Relaxed structures from a DFT study of these cases:
- WF6 adsorbed on Cu2O(100) with 5.6 bridging OH per nm² (a model of copper's native oxide)
- the reaction O-H* + WF6 → O-WF5* + HF on Cu2O(100) with 5.6 bridging OH per nm² (a model of copper's native oxide)
- the reaction WF6 → WF5* + F* (with one of the surface's OH pulled off it and onto the W in the product's settled form, so that the unit has no bond to the surface) on Cu2O(100) with 5.6 bridging OH per nm² (a model of copper's native oxide)

They can include metastable forms and reference structures, such as a clean host or a free molecule. Learned potentials proposed many of the starting structures, and made any amorphous part.

A slab (Cu64F6H16O40W), relaxed in r2SCAN+rVV10 with the first 56 atoms held:
127
Lattice="11.9648 0 0 0 11.9648 0 0 0 27.5" pbc="T T F"
H 2.984 0.804 6.008
H 8.967 0.816 6.012
H 5.975 3.802 6.002
H 11.955 3.81 6.005
H 2.991 6.791 6.003
H 8.97 6.787 6
H -0.001 9.783 6.015
H 5.982 9.79 6.003
O 5.976 2.989 6.521
O 11.957 2.994 6.521
O 2.989 5.976 6.522
O 8.971 5.975 6.521
O 5.98 8.975 6.521
O 11.962 8.967 6.53
O 2.984 11.954 6.526
O 8.966 11.963 6.525
Cu 1.565 0.014 7.71
Cu 4.402 0.014 7.711
Cu 7.549 0.019 7.712
Cu 10.384 0.017 7.71
Cu 1.411 3.013 7.706
Cu 4.558 3.011 7.706
Cu 7.394 3.013 7.707
Cu 10.54 3.014 7.707
Cu 1.57 6.001 7.706
Cu 4.406 5.999 7.708
Cu 7.552 5.999 7.706
Cu 10.388 6.001 7.708
Cu 1.416 8.988 7.714
Cu 4.563 8.997 7.706
Cu 7.397 8.995 7.708
Cu 10.542 8.988 7.713
O 5.975 0.001 8.656
O 2.984 2.988 8.651
O 8.967 2.99 8.653
O 5.98 5.982 8.652
O 11.962 5.983 8.652
O 2.992 8.972 8.655
O 8.968 8.971 8.656
O 11.957 11.963 8.655
Cu 2.983 1.487 9.714
Cu 5.978 1.505 9.71
Cu 8.969 1.488 9.714
Cu 11.958 1.503 9.708
Cu 2.985 4.491 9.708
Cu 5.98 4.481 9.716
Cu 8.97 4.493 9.71
Cu 11.96 4.482 9.714
Cu 2.989 7.469 9.715
Cu 5.978 7.486 9.708
Cu 8.969 7.469 9.718
Cu 11.961 7.485 9.71
Cu 2.986 10.476 9.71
Cu 5.977 10.464 9.718
Cu 8.969 10.476 9.71
Cu 11.958 10.46 9.715
O 5.987 2.991 10.791
O 11.958 2.99 10.788
O 2.984 5.977 10.787
O 8.958 5.978 10.795
O -0.001 8.97 10.789
O 6.007 8.971 10.793
O 2.974 11.961 10.788
O 8.961 11.961 10.792
Cu 1.512 8.968 11.834
Cu 7.466 0.008 11.861
Cu 1.485 2.985 11.864
Cu 4.495 2.985 11.862
Cu 7.471 2.989 11.876
Cu 10.472 2.988 11.869
Cu 1.495 5.979 11.87
Cu 4.468 5.98 11.874
Cu 7.467 5.969 11.87
Cu 10.451 5.977 11.868
Cu 4.538 8.972 11.893
Cu 7.476 8.965 11.897
Cu 10.484 8.966 11.875
Cu 1.487 11.956 11.872
Cu 4.461 11.96 11.868
Cu 10.451 11.96 11.868
O 11.948 -0.001 12.931
O 2.993 2.979 12.917
O 8.976 2.987 12.934
O 5.969 5.999 12.937
O 11.953 5.977 12.925
O 3.008 8.96 12.896
O 8.99 8.96 12.944
O 5.967 11.954 12.922
Cu 2.948 7.356 13.818
Cu 6.061 7.598 13.847
Cu 6.052 10.337 13.804
Cu 2.964 10.553 13.834
Cu 2.993 1.422 13.887
Cu 8.947 1.417 13.883
Cu 5.956 1.562 13.875
Cu 11.95 1.57 13.882
Cu 5.958 4.421 13.879
Cu 11.953 4.408 13.879
Cu 2.992 4.536 13.885
Cu 8.953 4.555 13.887
Cu 8.971 7.389 13.889
Cu 0.07 7.542 13.879
Cu 0.057 10.396 13.881
Cu 8.967 10.534 13.883
O 5.868 2.99 15.039
O 2.898 5.963 15.04
O 0.055 8.969 15.047
O 2.891 11.957 15.035
O 8.851 11.954 15.049
O 11.887 2.99 15.059
O 8.868 5.975 15.064
O 6.218 8.981 15.152
H 7.143 9.022 15.449
H 0.701 2.989 15.63
H 3.668 6.019 15.621
F 3.813 8.948 15.627
H 0.85 8.979 15.596
H 3.636 11.909 15.65
H 6.612 2.987 15.654
H 9.621 5.972 15.668
H 9.589 11.955 15.67
F 5.307 10.888 16.588
F 5.162 7.237 16.685
W 5.065 9.076 17.049
F 6.886 9.247 17.46
F 3.531 9.805 17.807
F 5.101 8.431 18.785

A slab (Cu64F6H16O40W), relaxed in r2SCAN+rVV10 with the first 56 atoms held:
127
Lattice="11.9648 0 0 0 11.9648 0 0 0 27.5" pbc="T T F"
H 2.984 0.804 6.008
H 8.967 0.816 6.012
H 5.975 3.802 6.002
H 11.955 3.81 6.005
H 2.991 6.791 6.003
H 8.97 6.787 6
H -0.001 9.783 6.015
H 5.982 9.79 6.003
O 5.976 2.989 6.521
O 11.957 2.994 6.521
O 2.989 5.976 6.522
O 8.971 5.975 6.521
O 5.98 8.975 6.521
O 11.962 8.967 6.53
O 2.984 11.954 6.526
O 8.966 11.963 6.525
Cu 1.565 0.014 7.71
Cu 4.402 0.014 7.711
Cu 7.549 0.019 7.712
Cu 10.384 0.017 7.71
Cu 1.411 3.013 7.706
Cu 4.558 3.011 7.706
Cu 7.394 3.013 7.707
Cu 10.54 3.014 7.707
Cu 1.57 6.001 7.706
Cu 4.406 5.999 7.708
Cu 7.552 5.999 7.706
Cu 10.388 6.001 7.708
Cu 1.416 8.988 7.714
Cu 4.563 8.997 7.706
Cu 7.397 8.995 7.708
Cu 10.542 8.988 7.713
O 5.975 0.001 8.656
O 2.984 2.988 8.651
O 8.967 2.99 8.653
O 5.98 5.982 8.652
O 11.962 5.983 8.652
O 2.992 8.972 8.655
O 8.968 8.971 8.656
O 11.957 11.963 8.655
Cu 2.983 1.487 9.714
Cu 5.978 1.505 9.71
Cu 8.969 1.488 9.714
Cu 11.958 1.503 9.708
Cu 2.985 4.491 9.708
Cu 5.98 4.481 9.716
Cu 8.97 4.493 9.71
Cu 11.96 4.482 9.714
Cu 2.989 7.469 9.715
Cu 5.978 7.486 9.708
Cu 8.969 7.469 9.718
Cu 11.961 7.485 9.71
Cu 2.986 10.476 9.71
Cu 5.977 10.464 9.718
Cu 8.969 10.476 9.71
Cu 11.958 10.46 9.715
O 5.968 2.991 10.794
O 11.959 2.99 10.786
O 3.022 5.977 10.791
O 8.971 5.978 10.789
O 5.97 8.97 10.792
O 11.947 8.97 10.79
O 2.99 11.962 10.79
O 8.971 11.962 10.79
Cu 10.488 5.978 11.829
Cu 1.478 2.994 11.873
Cu 4.477 2.981 11.87
Cu 7.461 2.988 11.867
Cu 10.47 2.991 11.869
Cu 1.55 5.982 11.887
Cu 4.49 5.973 11.897
Cu 7.493 5.974 11.877
Cu 1.469 8.967 11.87
Cu 4.475 8.98 11.861
Cu 7.46 8.969 11.868
Cu 10.459 8.965 11.873
Cu 1.501 11.959 11.864
Cu 4.477 11.962 11.872
Cu 7.482 11.961 11.868
Cu 10.461 11.959 11.868
O 2.98 3.011 12.937
O 8.963 2.987 12.924
O 0.021 5.976 12.889
O 6.002 5.969 12.949
O 2.976 8.96 12.923
O 8.956 8.974 12.933
O 0.002 11.955 12.923
O 5.982 11.96 12.928
Cu 11.926 4.371 13.812
Cu 3.082 7.347 13.81
Cu 11.929 7.567 13.829
Cu 2.965 1.432 13.877
Cu 8.968 1.419 13.878
Cu 0.006 1.55 13.886
Cu 5.969 1.561 13.883
Cu 5.986 4.396 13.89
Cu 3.082 4.605 13.852
Cu 9.06 4.552 13.878
Cu 9.048 7.407 13.881
Cu 5.977 7.545 13.884
Cu 5.958 10.393 13.88
Cu 11.962 10.396 13.889
Cu 2.965 10.533 13.873
Cu 8.964 10.546 13.882
O 11.878 2.98 15.036
O 9.065 5.978 15.046
O 5.868 8.966 15.048
O 11.852 8.967 15.037
O 2.875 11.963 15.034
O 8.906 0.002 15.059
O 5.891 2.979 15.063
O 3.241 5.988 15.155
H 4.164 6.025 15.457
H 9.686 0 15.627
H 0.684 3.038 15.618
F 0.832 5.958 15.611
H 9.866 5.989 15.586
H 6.648 2.975 15.662
H 0.632 8.916 15.652
H 6.61 8.968 15.665
H 3.615 11.961 15.652
F 2.321 7.901 16.575
F 2.173 4.25 16.684
W 2.072 6.091 17.042
F 3.888 6.261 17.471
F 0.532 6.828 17.783
F 2.088 5.451 18.78

A slab (Cu64F6H16O40W), relaxed in r2SCAN+rVV10 with the first 56 atoms held:
127
Lattice="11.9648 0 0 0 11.9648 0 0 0 27.5" pbc="T T F"
H 2.984 0.804 6.008
H 8.967 0.816 6.012
H 5.975 3.802 6.002
H 11.955 3.81 6.005
H 2.991 6.791 6.003
H 8.97 6.787 6
H -0.001 9.783 6.015
H 5.982 9.79 6.003
O 5.976 2.989 6.521
O 11.957 2.994 6.521
O 2.989 5.976 6.522
O 8.971 5.975 6.521
O 5.98 8.975 6.521
O 11.962 8.967 6.53
O 2.984 11.954 6.526
O 8.966 11.963 6.525
Cu 1.565 0.014 7.71
Cu 4.402 0.014 7.711
Cu 7.549 0.019 7.712
Cu 10.384 0.017 7.71
Cu 1.411 3.013 7.706
Cu 4.558 3.011 7.706
Cu 7.394 3.013 7.707
Cu 10.54 3.014 7.707
Cu 1.57 6.001 7.706
Cu 4.406 5.999 7.708
Cu 7.552 5.999 7.706
Cu 10.388 6.001 7.708
Cu 1.416 8.988 7.714
Cu 4.563 8.997 7.706
Cu 7.397 8.995 7.708
Cu 10.542 8.988 7.713
O 5.975 0.001 8.656
O 2.984 2.988 8.651
O 8.967 2.99 8.653
O 5.98 5.982 8.652
O 11.962 5.983 8.652
O 2.992 8.972 8.655
O 8.968 8.971 8.656
O 11.957 11.963 8.655
Cu 2.983 1.487 9.714
Cu 5.978 1.505 9.71
Cu 8.969 1.488 9.714
Cu 11.958 1.503 9.708
Cu 2.985 4.491 9.708
Cu 5.98 4.481 9.716
Cu 8.97 4.493 9.71
Cu 11.96 4.482 9.714
Cu 2.989 7.469 9.715
Cu 5.978 7.486 9.708
Cu 8.969 7.469 9.718
Cu 11.961 7.485 9.71
Cu 2.986 10.476 9.71
Cu 5.977 10.464 9.718
Cu 8.969 10.476 9.71
Cu 11.958 10.46 9.715
O 5.937 2.992 10.792
O 11.956 2.99 10.786
O 2.985 5.977 10.784
O 8.987 5.978 10.794
O 5.934 8.969 10.792
O 11.958 8.97 10.79
O 3.008 11.962 10.792
O 9.006 11.962 10.784
Cu 10.454 2.985 11.846
Cu 10.454 8.969 11.847
Cu 4.525 11.959 11.834
Cu 7.505 11.959 11.839
Cu 1.455 2.962 11.895
Cu 4.448 2.985 11.88
Cu 7.439 2.99 11.854
Cu 1.511 5.975 11.873
Cu 4.47 5.976 11.866
Cu 7.482 5.976 11.853
Cu 10.481 5.976 11.871
Cu 1.456 8.993 11.899
Cu 4.448 8.97 11.883
Cu 7.437 8.966 11.853
Cu 1.528 11.96 11.878
Cu 10.501 11.96 11.854
O 8.952 2.998 12.901
O 0.022 5.976 12.938
O 5.978 5.977 12.911
O 8.95 8.956 12.899
O 0.029 11.96 12.926
O 6.02 11.958 12.905
O 2.949 2.964 12.957
O 2.949 8.988 12.962
Cu 11.754 1.577 13.848
Cu 11.76 10.377 13.846
Cu 3.263 1.423 13.897
Cu 8.909 1.43 13.863
Cu 6.036 1.565 13.867
Cu 6.015 4.418 13.876
Cu 11.794 4.423 13.892
Cu 2.982 4.539 13.892
Cu 8.916 4.562 13.867
Cu 2.98 7.411 13.894
Cu 8.916 7.393 13.867
Cu 6.014 7.536 13.876
Cu 11.801 7.53 13.891
Cu 6.034 10.386 13.868
Cu 3.263 10.53 13.9
Cu 8.909 10.523 13.863
O 5.988 2.995 15.043
O 11.488 2.995 15.006
O 2.918 5.974 15.044
O 5.985 8.957 15.046
O 11.503 8.959 15.006
O 3.684 11.96 14.974
O 8.762 11.959 15.008
O 8.82 5.978 15.053
H 6.766 2.997 15.614
H 3.679 5.975 15.638
H 9.587 5.978 15.639
H 6.764 8.955 15.616
F 0.695 0.007 15.691
H 9.429 11.957 15.706
H 0.102 2.949 15.778
H 0.125 9.005 15.772
H 3.254 11.962 15.838
F 10.636 11.942 17.323
F 0.5 1.866 17.524
F 0.545 10.083 17.508
F 2.381 0.02 17.645
W 0.519 11.957 17.569
F 0.375 11.933 19.41

A slab (Cu64F6H16O40W), relaxed in r2SCAN+rVV10 with the first 56 atoms held:
127
Lattice="11.9648 0 0 0 11.9648 0 0 0 27.5" pbc="T T F"
H 2.984 0.804 6.008
H 8.967 0.816 6.012
H 5.975 3.802 6.002
H 11.955 3.81 6.005
H 2.991 6.791 6.003
H 8.97 6.787 6
H -0.001 9.783 6.015
H 5.982 9.79 6.003
O 5.976 2.989 6.521
O 11.957 2.994 6.521
O 2.989 5.976 6.522
O 8.971 5.975 6.521
O 5.98 8.975 6.521
O 11.962 8.967 6.53
O 2.984 11.954 6.526
O 8.966 11.963 6.525
Cu 1.565 0.014 7.71
Cu 4.402 0.014 7.711
Cu 7.549 0.019 7.712
Cu 10.384 0.017 7.71
Cu 1.411 3.013 7.706
Cu 4.558 3.011 7.706
Cu 7.394 3.013 7.707
Cu 10.54 3.014 7.707
Cu 1.57 6.001 7.706
Cu 4.406 5.999 7.708
Cu 7.552 5.999 7.706
Cu 10.388 6.001 7.708
Cu 1.416 8.988 7.714
Cu 4.563 8.997 7.706
Cu 7.397 8.995 7.708
Cu 10.542 8.988 7.713
O 5.975 0.001 8.656
O 2.984 2.988 8.651
O 8.967 2.99 8.653
O 5.98 5.982 8.652
O 11.962 5.983 8.652
O 2.992 8.972 8.655
O 8.968 8.971 8.656
O 11.957 11.963 8.655
Cu 2.983 1.487 9.714
Cu 5.978 1.505 9.71
Cu 8.969 1.488 9.714
Cu 11.958 1.503 9.708
Cu 2.985 4.491 9.708
Cu 5.98 4.481 9.716
Cu 8.97 4.493 9.71
Cu 11.96 4.482 9.714
Cu 2.989 7.469 9.715
Cu 5.978 7.486 9.708
Cu 8.969 7.469 9.718
Cu 11.961 7.485 9.71
Cu 2.986 10.476 9.71
Cu 5.977 10.464 9.718
Cu 8.969 10.476 9.71
Cu 11.958 10.46 9.715
O 5.998 2.99 10.786
O 11.951 2.989 10.787
O 2.999 5.976 10.792
O 8.942 5.976 10.802
O 6.008 8.973 10.789
O 11.951 8.971 10.782
O 2.987 11.961 10.795
O 8.932 11.963 10.791
Cu 1.494 3.026 11.842
Cu 4.504 8.912 11.834
Cu 1.467 11.947 11.813
Cu 10.438 11.946 11.844
Cu 4.508 3.005 11.855
Cu 7.482 2.99 11.866
Cu 10.456 2.986 11.857
Cu 1.5 5.954 11.862
Cu 4.479 6.014 11.89
Cu 7.46 6.009 11.906
Cu 10.444 5.962 11.875
Cu 10.467 8.943 11.858
Cu 1.459 8.96 11.873
Cu 7.496 8.955 11.87
Cu 4.452 11.944 11.895
Cu 7.441 11.937 11.87
O 3.004 3.025 12.9
O 8.97 2.992 12.937
O -0.001 5.954 12.923
O 2.989 8.851 12.867
O 8.991 8.929 12.941
O 5.947 11.872 12.946
O 11.952 11.895 12.887
O 5.96 6.085 12.984
Cu 2.711 1.374 13.665
Cu 6.053 1.513 13.824
Cu 11.91 1.514 13.822
Cu 8.972 1.415 13.876
Cu 11.945 4.385 13.88
Cu 5.992 4.476 13.868
Cu 2.959 4.558 13.903
Cu 8.977 4.554 13.901
Cu 2.903 7.307 13.876
Cu 9.019 7.362 13.9
Cu 11.935 7.514 13.893
Cu 6.235 10.321 13.906
Cu 11.839 10.337 13.851
Cu 9.017 10.514 13.874
Cu 6.16 7.612 13.993
Cu 3.629 9.784 14.291
O 6.128 2.982 14.93
F 2.483 11.922 14.913
O 11.819 2.929 14.999
O 8.939 11.944 15.036
O 2.828 5.941 15.119
O 8.946 5.961 15.097
O 11.784 8.94 15.051
O 6.367 8.994 15.227
H 0.564 2.85 15.649
H 5.429 2.897 15.59
H 7.262 8.956 15.59
H 9.703 11.963 15.625
H 9.73 5.942 15.659
H 3.598 5.974 15.698
H 0.552 9.025 15.676
O 4.086 10.562 15.911
F 4.078 1.373 16.279
H 4.896 10.23 16.329
F 1.69 1.296 16.703
F 1.718 10.56 16.823
W 3.006 11.918 16.898
F 4.514 11.606 17.963
F 2.372 0.117 18.631

A slab (Cu64F6H16O40W), relaxed in r2SCAN+rVV10 with the first 56 atoms held:
127
Lattice="11.9648 0 0 0 11.9648 0 0 0 27.5" pbc="T T F"
H 2.984 0.804 6.008
H 8.967 0.816 6.012
H 5.975 3.802 6.002
H 11.955 3.81 6.005
H 2.991 6.791 6.003
H 8.97 6.787 6
H -0.001 9.783 6.015
H 5.982 9.79 6.003
O 5.976 2.989 6.521
O 11.957 2.994 6.521
O 2.989 5.976 6.522
O 8.971 5.975 6.521
O 5.98 8.975 6.521
O 11.962 8.967 6.53
O 2.984 11.954 6.526
O 8.966 11.963 6.525
Cu 1.565 0.014 7.71
Cu 4.402 0.014 7.711
Cu 7.549 0.019 7.712
Cu 10.384 0.017 7.71
Cu 1.411 3.013 7.706
Cu 4.558 3.011 7.706
Cu 7.394 3.013 7.707
Cu 10.54 3.014 7.707
Cu 1.57 6.001 7.706
Cu 4.406 5.999 7.708
Cu 7.552 5.999 7.706
Cu 10.388 6.001 7.708
Cu 1.416 8.988 7.714
Cu 4.563 8.997 7.706
Cu 7.397 8.995 7.708
Cu 10.542 8.988 7.713
O 5.975 0.001 8.656
O 2.984 2.988 8.651
O 8.967 2.99 8.653
O 5.98 5.982 8.652
O 11.962 5.983 8.652
O 2.992 8.972 8.655
O 8.968 8.971 8.656
O 11.957 11.963 8.655
Cu 2.983 1.487 9.714
Cu 5.978 1.505 9.71
Cu 8.969 1.488 9.714
Cu 11.958 1.503 9.708
Cu 2.985 4.491 9.708
Cu 5.98 4.481 9.716
Cu 8.97 4.493 9.71
Cu 11.96 4.482 9.714
Cu 2.989 7.469 9.715
Cu 5.978 7.486 9.708
Cu 8.969 7.469 9.718
Cu 11.961 7.485 9.71
Cu 2.986 10.476 9.71
Cu 5.977 10.464 9.718
Cu 8.969 10.476 9.71
Cu 11.958 10.46 9.715
O 5.967 2.989 10.791
O 11.955 2.99 10.785
O 2.981 5.977 10.788
O 8.992 5.978 10.791
O 5.968 8.971 10.789
O 11.956 8.969 10.789
O 2.986 11.962 10.789
O 8.98 11.962 10.79
Cu 4.493 5.976 11.835
Cu 7.482 5.976 11.839
Cu 1.469 2.982 11.874
Cu 4.475 2.971 11.868
Cu 7.463 2.977 11.862
Cu 10.47 2.986 11.866
Cu 1.503 5.977 11.883
Cu 10.474 5.977 11.883
Cu 1.472 8.971 11.876
Cu 4.478 8.983 11.868
Cu 7.464 8.976 11.861
Cu 10.471 8.966 11.868
Cu 1.502 11.961 11.871
Cu 4.476 11.96 11.867
Cu 7.487 11.959 11.862
Cu 10.468 11.96 11.871
O 2.971 2.953 12.927
O 8.97 2.964 12.919
O 0.008 5.977 12.95
O 5.986 5.976 12.902
O 2.974 8.999 12.929
O 8.969 8.985 12.92
O 0.005 11.962 12.932
O 5.984 11.959 12.917
Cu 2.976 1.402 13.903
Cu 8.958 1.406 13.887
Cu 5.99 1.554 13.881
Cu 11.932 1.554 13.899
Cu 5.982 4.405 13.861
Cu 11.906 4.399 13.887
Cu 3.136 4.523 13.857
Cu 8.867 4.543 13.851
Cu 3.141 7.427 13.855
Cu 8.868 7.408 13.852
Cu 5.981 7.548 13.861
Cu 11.912 7.553 13.888
Cu 5.99 10.4 13.881
Cu 11.935 10.404 13.897
Cu 2.978 10.55 13.904
Cu 8.957 10.545 13.886
O 3.407 5.975 14.945
O 5.921 2.981 15.04
O 8.712 5.975 14.998
O 5.922 8.973 15.04
O 11.803 2.977 15.056
O 11.815 8.98 15.053
O 2.909 11.959 15.092
O 8.885 11.957 15.072
H 6.685 2.993 15.629
H 9.462 5.975 15.609
H 6.687 8.961 15.627
H 9.659 11.956 15.649
H 0.572 3.019 15.683
H 2.826 5.982 15.715
H 0.587 8.941 15.677
H 3.683 11.959 15.668
F 11.243 6.002 16.278
F 1.432 4.697 16.903
F 1.464 7.279 16.877
W 0.412 6.007 17.783
F 11.38 7.366 18.533
F 11.348 4.682 18.559
F 1.555 6.012 19.231

A slab (Cu64F6H16O40W), relaxed in r2SCAN+rVV10 with the first 56 atoms held:
127
Lattice="11.9648 0 0 0 11.9648 0 0 0 27.5" pbc="T T F"
H 2.984 0.804 6.008
H 8.967 0.816 6.012
H 5.975 3.802 6.002
H 11.955 3.81 6.005
H 2.991 6.791 6.003
H 8.97 6.787 6
H -0.001 9.783 6.015
H 5.982 9.79 6.003
O 5.976 2.989 6.521
O 11.957 2.994 6.521
O 2.989 5.976 6.522
O 8.971 5.975 6.521
O 5.98 8.975 6.521
O 11.962 8.967 6.53
O 2.984 11.954 6.526
O 8.966 11.963 6.525
Cu 1.565 0.014 7.71
Cu 4.402 0.014 7.711
Cu 7.549 0.019 7.712
Cu 10.384 0.017 7.71
Cu 1.411 3.013 7.706
Cu 4.558 3.011 7.706
Cu 7.394 3.013 7.707
Cu 10.54 3.014 7.707
Cu 1.57 6.001 7.706
Cu 4.406 5.999 7.708
Cu 7.552 5.999 7.706
Cu 10.388 6.001 7.708
Cu 1.416 8.988 7.714
Cu 4.563 8.997 7.706
Cu 7.397 8.995 7.708
Cu 10.542 8.988 7.713
O 5.975 0.001 8.656
O 2.984 2.988 8.651
O 8.967 2.99 8.653
O 5.98 5.982 8.652
O 11.962 5.983 8.652
O 2.992 8.972 8.655
O 8.968 8.971 8.656
O 11.957 11.963 8.655
Cu 2.983 1.487 9.714
Cu 5.978 1.505 9.71
Cu 8.969 1.488 9.714
Cu 11.958 1.503 9.708
Cu 2.985 4.491 9.708
Cu 5.98 4.481 9.716
Cu 8.97 4.493 9.71
Cu 11.96 4.482 9.714
Cu 2.989 7.469 9.715
Cu 5.978 7.486 9.708
Cu 8.969 7.469 9.718
Cu 11.961 7.485 9.71
Cu 2.986 10.476 9.71
Cu 5.977 10.464 9.718
Cu 8.969 10.476 9.71
Cu 11.958 10.46 9.715
O 5.987 2.99 10.792
O 11.952 2.99 10.788
O 2.986 5.978 10.784
O 8.969 5.978 10.794
O 0.008 8.971 10.79
O 6.005 8.97 10.79
O 2.954 11.961 10.789
O 8.965 11.961 10.793
Cu 7.459 0.02 11.849
Cu 1.517 8.972 11.842
Cu 4.442 0.006 11.867
Cu 1.479 2.993 11.865
Cu 4.493 2.992 11.862
Cu 7.473 2.987 11.877
Cu 10.473 2.976 11.88
Cu 1.504 5.982 11.869
Cu 4.471 5.968 11.866
Cu 7.477 5.954 11.867
Cu 10.461 5.976 11.868
Cu 4.539 8.977 11.899
Cu 7.485 8.955 11.879
Cu 10.494 8.971 11.875
Cu 1.471 11.961 11.879
Cu 10.444 11.962 11.884
O 5.954 0.013 12.909
O 11.938 0.009 12.947
O 2.989 3 12.913
O 8.975 2.971 12.942
O 0 5.978 12.922
O 5.974 5.965 12.924
O 3.012 8.974 12.907
O 8.995 8.956 12.935
Cu 6.098 10.337 13.749
Cu 2.981 7.373 13.829
Cu 6.047 7.576 13.811
Cu 2.963 10.571 13.835
Cu 2.995 1.443 13.881
Cu 8.893 1.407 13.901
Cu 5.969 1.577 13.878
Cu 11.949 1.578 13.897
Cu 0 4.417 13.883
Cu 5.958 4.396 13.88
Cu 8.969 4.543 13.886
Cu 3.017 4.552 13.89
Cu 8.993 7.382 13.875
Cu 0.071 7.539 13.88
Cu 0.043 10.404 13.89
Cu 8.932 10.527 13.88
O 2.903 0.016 15.03
O 2.953 5.978 15.047
O 0.03 8.966 15.04
O 5.888 2.986 15.068
O 11.892 3.006 15.063
O 8.891 5.97 15.054
O 6.275 8.967 15.095
O 8.906 11.938 15.06
H 7.214 8.955 15.35
H 0.695 3 15.647
H 3.731 6.029 15.619
H 0.802 8.983 15.619
F 3.891 9.015 15.642
H 3.651 11.939 15.641
H 8.12 11.911 15.621
H 6.653 3.007 15.655
H 9.644 5.967 15.657
F 5.501 10.953 16.47
F 5.237 7.311 16.717
W 5.192 9.163 17.014
F 7.027 9.296 17.377
F 3.725 10.007 17.781
F 5.241 8.573 18.768

A slab (Cu64F6H16O40W), relaxed in r2SCAN+rVV10 with the first 56 atoms held:
127
Lattice="11.9648 0 0 0 11.9648 0 0 0 27.5" pbc="T T F"
H 2.984 0.804 6.008
H 8.967 0.816 6.012
H 5.975 3.802 6.002
H 11.955 3.81 6.005
H 2.991 6.791 6.003
H 8.97 6.787 6
H -0.001 9.783 6.015
H 5.982 9.79 6.003
O 5.976 2.989 6.521
O 11.957 2.994 6.521
O 2.989 5.976 6.522
O 8.971 5.975 6.521
O 5.98 8.975 6.521
O 11.962 8.967 6.53
O 2.984 11.954 6.526
O 8.966 11.963 6.525
Cu 1.565 0.014 7.71
Cu 4.402 0.014 7.711
Cu 7.549 0.019 7.712
Cu 10.384 0.017 7.71
Cu 1.411 3.013 7.706
Cu 4.558 3.011 7.706
Cu 7.394 3.013 7.707
Cu 10.54 3.014 7.707
Cu 1.57 6.001 7.706
Cu 4.406 5.999 7.708
Cu 7.552 5.999 7.706
Cu 10.388 6.001 7.708
Cu 1.416 8.988 7.714
Cu 4.563 8.997 7.706
Cu 7.397 8.995 7.708
Cu 10.542 8.988 7.713
O 5.975 0.001 8.656
O 2.984 2.988 8.651
O 8.967 2.99 8.653
O 5.98 5.982 8.652
O 11.962 5.983 8.652
O 2.992 8.972 8.655
O 8.968 8.971 8.656
O 11.957 11.963 8.655
Cu 2.983 1.487 9.714
Cu 5.978 1.505 9.71
Cu 8.969 1.488 9.714
Cu 11.958 1.503 9.708
Cu 2.985 4.491 9.708
Cu 5.98 4.481 9.716
Cu 8.97 4.493 9.71
Cu 11.96 4.482 9.714
Cu 2.989 7.469 9.715
Cu 5.978 7.486 9.708
Cu 8.969 7.469 9.718
Cu 11.961 7.485 9.71
Cu 2.986 10.476 9.71
Cu 5.977 10.464 9.718
Cu 8.969 10.476 9.71
Cu 11.958 10.46 9.715
O 0.005 2.988 10.786
O 5.977 2.989 10.789
O 2.978 5.976 10.788
O 8.957 5.978 10.789
O 0.013 8.972 10.794
O 5.963 8.973 10.789
O 2.987 11.962 10.79
O 8.967 11.962 10.794
Cu 7.486 2.986 11.841
Cu 10.464 2.984 11.839
Cu 1.492 3.012 11.866
Cu 4.495 3.023 11.877
Cu 1.486 5.981 11.862
Cu 4.458 5.984 11.875
Cu 7.465 6.001 11.863
Cu 10.449 5.99 11.862
Cu 1.497 8.946 11.88
Cu 4.48 8.941 11.874
Cu 7.457 8.972 11.861
Cu 10.478 8.973 11.858
Cu 10.465 11.948 11.868
Cu 1.531 11.951 11.906
Cu 4.443 11.958 11.908
Cu 7.467 11.951 11.865
O 2.992 3.02 12.933
O 8.977 2.981 12.912
O 5.962 6.021 12.922
O 11.952 6.009 12.919
O 8.968 8.977 12.906
O 0.011 11.934 12.929
O 5.963 11.942 12.932
O 2.994 8.934 12.954
Cu 2.951 1.387 13.772
Cu 6.137 4.441 13.832
Cu 3.003 10.565 13.807
Cu 8.955 1.41 13.866
Cu 11.86 1.547 13.859
Cu 6.08 1.551 13.863
Cu 11.856 4.43 13.853
Cu 2.801 4.558 13.915
Cu 8.961 4.56 13.861
Cu 2.872 7.385 13.932
Cu 8.973 7.42 13.874
Cu 5.916 7.566 13.903
Cu 11.93 7.567 13.89
Cu 5.906 10.389 13.902
Cu 11.959 10.383 13.905
Cu 8.959 10.529 13.876
O 6.315 2.999 14.957
O 11.657 2.988 14.974
O 8.887 5.992 15.03
O 8.864 11.95 15.039
F 2.966 0.008 15.074
O 2.609 5.973 15.081
O 5.781 8.977 15.079
O 11.858 8.974 15.087
H 5.63 3.077 15.637
H 9.636 5.979 15.637
H 0.363 2.981 15.674
H 0.653 8.945 15.681
H 6.515 8.983 15.705
H 9.609 11.961 15.651
H 3.259 5.899 15.791
H 3.533 0.64 16.372
F 4.101 3.762 16.476
F 1.692 2.662 16.869
O 3.789 1.216 17.142
W 3.282 2.787 17.899
F 2.607 4.454 18.38
F 4.825 3.015 18.887
F 2.445 2.047 19.368
